Relaxed crystal structures

NbBe3 (P63/mmc), relaxed in r2SCAN:
{"group": "P6_3/mmc", "cell": {"a": 5.183, "c": 3.647}, "sites": [["Be", "6h", 0.8575, 0.715, 0.25], ["Nb", "2c", "1/3", "2/3", 0.25]]}

VBe3 (P63/mmc), relaxed in r2SCAN:
{"group": "P6_3/mmc", "cell": {"a": 4.853, "c": 3.638}, "sites": [["Be", "6h", 0.8452, 0.6904, 0.25], ["V", "2c", "1/3", "2/3", 0.25]]}

MoBe3 (P63/mmc), relaxed in r2SCAN:
{"group": "P6_3/mmc", "cell": {"a": 5.043, "c": 3.545}, "sites": [["Be", "6h", 0.8554, 0.7108, 0.25], ["Mo", "2c", "1/3", "2/3", 0.25]]}

TiBe3 (P63/mmc), relaxed in r2SCAN:
{"group": "P6_3/mmc", "cell": {"a": 5.077, "c": 3.706}, "sites": [["Be", "6h", 0.8504, 0.7008, 0.25], ["Ti", "2c", "1/3", "2/3", 0.25]]}
